Relaxed structures from a DFT study of CH3C(C)C(C)CH3 adsorbed on Ru(10-11)

They can include metastable forms and reference structures, such as a clean host or a free molecule. Learned potentials proposed many of the starting structures, and made any amorphous part.

A slab (C6H6Ru56), relaxed in rev-vdW-DF2 with the first 28 atoms held:
68
Lattice="9.7555 0 0 -4.8777 9.4871 0 0 0 25" pbc="T T F"
Ru 3.493 0 6
Ru 8.371 1.355 6
Ru 3.493 2.711 6
Ru -1.385 4.066 6
Ru 3.493 5.421 6
Ru -1.385 6.777 6
Ru 3.493 8.132 6
Ru 0.866 0 6.343
Ru 5.743 1.355 6.343
Ru 0.866 2.711 6.343
Ru 5.744 4.066 6.343
Ru 0.866 5.421 6.343
Ru 5.744 6.777 6.343
Ru 0.866 8.132 6.343
Ru 7.241 0 8.058
Ru 2.363 1.355 8.058
Ru 7.241 2.711 8.058
Ru 2.363 4.066 8.058
Ru -2.515 5.421 8.058
Ru 2.363 6.777 8.058
Ru -2.515 8.132 8.058
Ru 4.614 0 8.401
Ru -0.264 1.355 8.401
Ru 4.614 2.711 8.401
Ru -0.264 4.066 8.401
Ru 4.614 5.421 8.401
Ru -0.264 6.777 8.401
Ru 4.614 8.132 8.401
Ru 1.221 0.002 10.14
Ru 6.083 1.362 10.136
Ru 6.097 4.071 10.119
Ru 6.082 6.779 10.137
Ru 1.221 8.142 10.142
Ru 1.229 2.717 10.152
Ru 1.226 5.424 10.153
Ru 8.344 0.018 10.494
Ru 3.465 1.351 10.48
Ru 8.347 2.719 10.463
Ru 3.458 4.071 10.467
Ru -1.407 5.42 10.466
Ru 3.466 6.79 10.483
Ru -1.413 8.123 10.494
Ru 5.005 0.019 12.144
Ru 4.985 2.717 12.122
Ru 4.985 5.42 12.125
Ru 5.005 8.125 12.145
Ru 0.119 1.35 12.18
Ru 0.116 6.799 12.181
Ru 0.163 4.074 12.31
Ru 2.319 0.007 12.422
Ru 2.397 2.701 12.439
Ru 7.22 4.067 12.446
Ru 2.397 5.448 12.439
Ru 2.322 8.134 12.426
Ru 7.227 1.339 12.498
Ru -2.53 6.801 12.494
C -1.202 2.699 13.343
C -1.21 5.437 13.341
C -0.489 3.35 14.424
C -0.494 4.793 14.423
H 0.24 1.508 15.263
H 0.226 6.641 15.257
C 0.242 2.581 15.49
C 0.229 5.568 15.49
H 1.285 2.915 15.602
H 1.273 5.238 15.608
H -0.26 2.737 16.461
H -0.277 5.416 16.459

A slab (C6H6Ru56), relaxed in rev-vdW-DF2 with the first 28 atoms held:
68
Lattice="9.7555 0 0 -4.8777 9.4871 0 0 0 25" pbc="T T F"
Ru 3.493 0 6
Ru 8.371 1.355 6
Ru 3.493 2.711 6
Ru -1.385 4.066 6
Ru 3.493 5.421 6
Ru -1.385 6.777 6
Ru 3.493 8.132 6
Ru 0.866 0 6.343
Ru 5.743 1.355 6.343
Ru 0.866 2.711 6.343
Ru 5.744 4.066 6.343
Ru 0.866 5.421 6.343
Ru 5.744 6.777 6.343
Ru 0.866 8.132 6.343
Ru 7.241 0 8.058
Ru 2.363 1.355 8.058
Ru 7.241 2.711 8.058
Ru 2.363 4.066 8.058
Ru -2.515 5.421 8.058
Ru 2.363 6.777 8.058
Ru -2.515 8.132 8.058
Ru 4.614 0 8.401
Ru -0.264 1.355 8.401
Ru 4.614 2.711 8.401
Ru -0.264 4.066 8.401
Ru 4.614 5.421 8.401
Ru -0.264 6.777 8.401
Ru 4.614 8.132 8.401
Ru 6.106 1.358 10.138
Ru 1.24 2.721 10.132
Ru 6.093 4.066 10.144
Ru 1.225 5.43 10.137
Ru 6.103 6.779 10.135
Ru 1.214 8.142 10.144
Ru -3.635 9.485 10.132
Ru 3.485 1.363 10.471
Ru 8.349 2.719 10.464
Ru 3.477 4.088 10.476
Ru -1.405 5.408 10.503
Ru 3.472 6.8 10.502
Ru -1.403 8.119 10.477
Ru 3.473 9.482 10.464
Ru 4.977 0 12.133
Ru 4.979 2.716 12.136
Ru 4.998 5.421 12.148
Ru 0.124 6.787 12.146
Ru 0.133 1.363 12.206
Ru 0.129 4.046 12.223
Ru 5.009 8.167 12.225
Ru 2.376 0.015 12.429
Ru 2.374 2.713 12.429
Ru 2.322 5.411 12.426
Ru -2.561 6.795 12.422
Ru 7.235 1.359 12.521
Ru 7.232 4.12 12.462
Ru 2.356 8.086 12.466
C -1.096 2.734 13.337
C 3.785 9.471 13.338
C 8.141 0.642 14.525
C 8.14 2.078 14.526
H 7.492 3.928 15.416
H 2.631 8.277 15.42
C 7.538 2.858 15.662
C 2.662 9.348 15.662
H 6.52 0.196 15.9
H 6.524 2.513 15.911
H 8.163 2.741 16.564
H 3.278 9.477 16.569

A slab (C6H6Ru56), relaxed in rev-vdW-DF2 with the first 28 atoms held:
68
Lattice="9.7555 0 0 -4.8777 9.4871 0 0 0 25" pbc="T T F"
Ru 3.493 0 6
Ru 8.371 1.355 6
Ru 3.493 2.711 6
Ru -1.385 4.066 6
Ru 3.493 5.421 6
Ru -1.385 6.777 6
Ru 3.493 8.132 6
Ru 0.866 0 6.343
Ru 5.743 1.355 6.343
Ru 0.866 2.711 6.343
Ru 5.744 4.066 6.343
Ru 0.866 5.421 6.343
Ru 5.744 6.777 6.343
Ru 0.866 8.132 6.343
Ru 7.241 0 8.058
Ru 2.363 1.355 8.058
Ru 7.241 2.711 8.058
Ru 2.363 4.066 8.058
Ru -2.515 5.421 8.058
Ru 2.363 6.777 8.058
Ru -2.515 8.132 8.058
Ru 4.614 0 8.401
Ru -0.264 1.355 8.401
Ru 4.614 2.711 8.401
Ru -0.264 4.066 8.401
Ru 4.614 5.421 8.401
Ru -0.264 6.777 8.401
Ru 4.614 8.132 8.401
Ru 1.251 2.687 10.138
Ru 6.088 4.071 10.141
Ru 1.238 5.442 10.143
Ru 6.086 6.775 10.14
Ru 1.23 8.137 10.141
Ru 1.215 0.006 10.156
Ru 6.088 1.368 10.156
Ru -1.411 5.438 10.445
Ru 8.338 0.003 10.495
Ru 3.487 1.329 10.469
Ru 8.341 2.712 10.464
Ru 3.464 4.061 10.49
Ru 3.474 6.799 10.464
Ru -1.402 8.126 10.508
Ru 5.004 0.029 12.15
Ru 0.115 1.333 12.136
Ru 0.114 4.064 12.099
Ru 4.993 5.426 12.143
Ru 5.014 8.122 12.146
Ru 4.998 2.727 12.15
Ru 0.119 6.805 12.217
Ru 2.333 0.01 12.433
Ru 7.221 1.377 12.424
Ru 2.356 8.173 12.43
Ru 2.327 2.714 12.538
Ru 7.241 4.072 12.483
Ru 2.386 5.467 12.522
Ru -2.538 6.777 12.459
C -1.025 5.419 13.315
C 1.336 4.06 13.675
C -0.131 5.912 14.347
C 1.144 5.179 14.534
H -1.534 7.355 15.119
C -0.592 6.872 15.415
H 0.148 7.663 15.61
H 2.948 4.88 15.668
C 2.006 5.437 15.742
H 2.237 6.506 15.857
H -0.763 6.328 16.361
H 1.48 5.11 16.657
